Relaxed structures: P6/mmm SrAg5(11-21) on P6/mmm BaAg5(11-21)

1 cell of SrAg5(11-21) on 1 of BaAg5(11-21), with [2-1-1-3] along [1-213]; the film is strained by +2.2% and +0.5% in the plane and −1.0% along its normal. The learned potential PET-MAD placed the film on the substrate, for up to three pairs of terminations. DFT then relaxed up to 6 Å on each side of the interface, with the rest of the substrate held and the rest of the film rigid, and the same atoms of each slab alone.

The interface (50 Ag, 5 Ba and 5 Sr atoms), relaxed in r2SCAN+rVV10:
60
Lattice="7.3856 0 0 -0.4945 7.369 0 0 0 35.84" pbc="T T F"
Ba 5.581 1.683 6.609
Ag 0.673 4.143 6.776
Ag 2.801 6.421 6.778
Ag 1.939 1.661 6.855
Ag 5.361 5.323 6.855
Ag 0.287 6.636 7.986
Ag 3.078 0.578 9.205
Ag 0.469 1.773 9.231
Ba 2.823 4.265 9.223
Ag 6.521 4.26 9.208
Ag 5.154 6.783 9.231
Ag 5.317 1.931 10.409
Ag 2.792 1.994 11.655
Ag 0.247 3.222 11.655
Ag 5.089 4.45 11.655
Ba 0 6.907 11.655
Ag 3.693 6.907 11.655
Ag 2.521 4.548 12.873
Ag 1.355 2.163 14.081
Ba 5.049 2.181 14.123
Ag -0.027 4.633 14.088
Ag 4.821 5.87 14.082
Ag 2.265 7.083 14.091
Ag -0.284 7.168 15.343
Ag 2.482 1.133 16.518
Ag 5.924 4.811 16.515
Ag -0.074 2.316 16.556
Ba 2.212 4.831 16.565
Ag 4.569 7.28 16.559
Ag 4.74 2.47 17.769
Ag 3.588 0.108 18.926
Ag 7.02 3.774 18.925
Sr 7.249 0.129 18.982
Ag 2.169 2.515 18.969
Ag 4.527 5.037 18.965
Ag 1.908 5.119 20.141
Ag 2.139 0.33 21.323
Ag 0.718 2.784 21.332
Sr 4.42 2.774 21.344
Ag 6.701 5.21 21.32
Ag 4.158 6.46 21.332
Ag 6.936 0.417 22.505
Ag 4.368 0.515 23.708
Ag 1.824 1.744 23.708
Ag 6.665 2.972 23.708
Sr 1.577 5.428 23.708
Ag 5.269 5.428 23.708
Ag 4.097 3.069 24.887
Ag 2.895 0.716 26.073
Sr 6.612 0.723 26.058
Ag 1.531 3.194 26.067
Ag 6.366 4.427 26.07
Ag 3.804 5.626 26.067
Ag 1.257 5.723 27.299
Ag 1.428 0.936 28.44
Sr 3.826 3.324 28.396
Ag 0.037 3.385 28.433
Ag 6.047 5.876 28.434
Ag 3.507 7.096 28.436
Ag 6.178 1.12 29.27

The strained slab of P6/mmm SrAg5(11-21) alone (25 Ag and 5 Sr atoms), relaxed in r2SCAN+rVV10:
30
Lattice="7.3856 0 0 -0.4945 7.369 0 0 0 24" pbc="T T F"
Ag 2.191 2.6 6.837
Ag 4.436 5.001 6.836
Ag 3.536 0.174 6.894
Sr 7.135 0.228 6.902
Ag 6.947 3.821 6.895
Ag 1.867 5.155 8.014
Ag 2.055 0.312 9.226
Ag 0.706 2.805 9.212
Sr 4.387 2.799 9.211
Ag 6.712 5.291 9.226
Ag 4.134 6.471 9.211
Ag 6.869 0.477 10.374
Ag 4.332 0.548 11.588
Ag 1.787 1.776 11.588
Ag 6.629 3.005 11.588
Sr 1.54 5.461 11.588
Ag 5.233 5.461 11.588
Ag 4.061 3.101 12.766
Sr 6.575 0.756 13.938
Ag 1.495 3.226 13.947
Ag 3.768 5.659 13.947
Ag 2.858 0.749 13.953
Ag 6.329 4.46 13.95
Ag 1.221 5.756 15.179
Ag 1.391 0.969 16.32
Ag 0.001 3.418 16.313
Sr 3.789 3.356 16.276
Ag 6.011 5.909 16.314
Ag 3.471 7.129 16.316
Ag 6.142 1.153 17.15

The interface (50 Ag, 5 Ba and 5 Sr atoms), relaxed in r2SCAN+rVV10:
60
Lattice="7.3856 0 0 -0.4945 7.369 0 0 0 35.84" pbc="T T F"
Ag 0.404 6.526 6.679
Ba 2.898 4.193 7.273
Ag 3.088 0.506 7.611
Ag 0.523 1.746 7.562
Ag 6.59 4.251 7.612
Ag 5.182 6.731 7.56
Ag 5.353 1.898 8.716
Ag 2.847 2.029 9.979
Ag 0.277 3.178 9.999
Ag 5.06 4.393 9.981
Ba 0.038 6.87 9.996
Ag 3.739 6.88 10.001
Ag 2.535 4.533 11.192
Ag 1.396 2.148 12.424
Ba 5.089 2.148 12.424
Ag 0 4.604 12.424
Ag 4.841 5.833 12.424
Ag 2.297 7.061 12.424
Ag -0.264 7.153 13.638
Ag 2.52 1.112 14.857
Ag -0.027 2.327 14.861
Ba 2.262 4.792 14.877
Ag 5.95 4.78 14.857
Ag 4.568 7.241 14.862
Ag 4.808 2.411 16.111
Ag 3.627 0.058 17.283
Ba 7.305 0.075 17.322
Ag 2.273 2.534 17.321
Ag 7.076 3.746 17.283
Ag 4.516 4.93 17.323
Ag 1.947 5.085 18.537
Ag 2.222 0.289 19.725
Ag 0.802 2.732 19.7
Sr 4.449 2.742 19.743
Ag 6.749 5.13 19.725
Ag 4.218 6.387 19.701
Ag 7 0.359 20.916
Ag 4.406 0.462 22.096
Ag 1.859 1.709 22.102
Ag 6.724 2.941 22.095
Sr 1.615 5.396 22.099
Ag 5.309 5.398 22.101
Ag 4.14 3.034 23.281
Ag 2.959 0.685 24.478
Sr 6.651 0.685 24.478
Ag 1.563 3.142 24.478
Ag 6.404 4.37 24.478
Ag 3.86 5.598 24.478
Ag 1.291 5.696 25.658
Ag 1.475 0.894 26.82
Sr 3.8 3.351 26.827
Ag 6.097 5.837 26.819
Ag 0.099 3.369 26.863
Ag 3.535 7.042 26.86
Ag 6.321 0.992 28.047
Sr 1.036 5.934 29.099
Ag 3.769 1.199 29.199
Ag 1.262 2.375 29.172
Ag 5.944 3.526 29.201
Ag 4.604 5.945 29.169

The strained slab of P6/mmm SrAg5(11-21) alone (25 Ag and 5 Sr atoms), relaxed in r2SCAN+rVV10:
30
Lattice="7.3856 0 0 -0.4945 7.369 0 0 0 24" pbc="T T F"
Ag 1.98 5.054 6.821
Ag 2.173 0.311 7.666
Ag 0.779 2.771 7.712
Sr 4.36 2.828 7.667
Ag 6.725 5.178 7.666
Ag 4.177 6.405 7.713
Ag 6.956 0.4 8.811
Ag 4.39 0.536 10.042
Ag 6.65 2.952 10.042
Sr 1.579 5.429 10.002
Ag 1.808 1.687 10.073
Ag 5.328 5.451 10.073
Ag 4.091 3.08 11.229
Ag 2.929 0.714 12.421
Sr 6.621 0.714 12.421
Ag 1.533 3.17 12.421
Ag 6.374 4.399 12.421
Ag 3.83 5.627 12.421
Ag 1.261 5.724 13.601
Ag 1.445 0.923 14.764
Ag 0.069 3.398 14.806
Sr 3.77 3.38 14.77
Ag 6.067 5.866 14.762
Ag 3.505 7.07 14.804
Ag 6.291 1.02 15.991
Sr 1.006 5.963 17.043
Ag 3.739 1.227 17.142
Ag 1.232 2.404 17.115
Ag 5.914 3.555 17.144
Ag 4.574 5.974 17.112

The interface (50 Ag, 5 Ba and 5 Sr atoms), relaxed in r2SCAN+rVV10:
60
Lattice="7.3856 0 0 -0.4945 7.369 0 0 0 35.84" pbc="T T F"
Ba 5.581 1.683 6.948
Ag 0.673 4.143 7.115
Ag 2.801 6.421 7.117
Ag 1.939 1.661 7.194
Ag 5.361 5.323 7.194
Ag 0.287 6.636 8.325
Ag 3.078 0.578 9.544
Ag 6.521 4.26 9.547
Ag 0.469 1.773 9.57
Ba 2.823 4.265 9.563
Ag 5.154 6.783 9.57
Ag 5.317 1.931 10.748
Ag 2.792 1.994 11.994
Ag 0.247 3.222 11.994
Ag 5.089 4.45 11.994
Ba 0 6.907 11.994
Ag 3.693 6.907 11.994
Ag 2.539 4.533 13.222
Ag -0.038 4.63 14.384
Ag 2.271 7.099 14.384
Ag 1.337 2.18 14.472
Ba 5.083 2.155 14.512
Ag 4.807 5.89 14.472
Ag -0.296 7.185 15.593
Ag 2.532 0.996 16.848
Ba 2.259 4.798 16.841
Ag 6.069 4.779 16.849
Ag -0.096 2.202 17.12
Ag 4.691 7.321 17.121
Ag 4.443 2.754 17.887
Ag 0.003 6.908 18.425
Ag 1.786 1.947 19.349
Ag 5.073 5.462 19.349
Ag 0.123 4.201 19.361
Ag 2.713 6.971 19.361
Sr 5.923 1.373 20.015
Ag 2.904 4.196 20.494
Ag 3.21 1.613 21.785
Ag 0.739 2.917 21.844
Ag 5.502 4.064 21.785
Ag 4.036 6.442 21.843
Sr 0.602 6.349 21.854
Ag 5.758 1.528 23.142
Ag 3.522 0.165 24.192
Ag 0.978 1.393 24.192
Sr 3.275 3.849 24.192
Ag 6.968 3.849 24.192
Ag 5.572 6.306 24.192
Ag 0.753 6.206 25.372
Sr 6.126 1.183 26.541
Ag 1.067 3.641 26.533
Ag 3.336 6.068 26.535
Ag 2.44 1.166 26.575
Ag 5.897 4.861 26.577
Ag 3.603 3.54 27.761
Sr 1.008 5.967 28.813
Ag 3.98 1.007 28.913
Ag 1.274 2.159 28.883
Ag 6.157 3.333 28.915
Ag 4.827 5.954 28.886
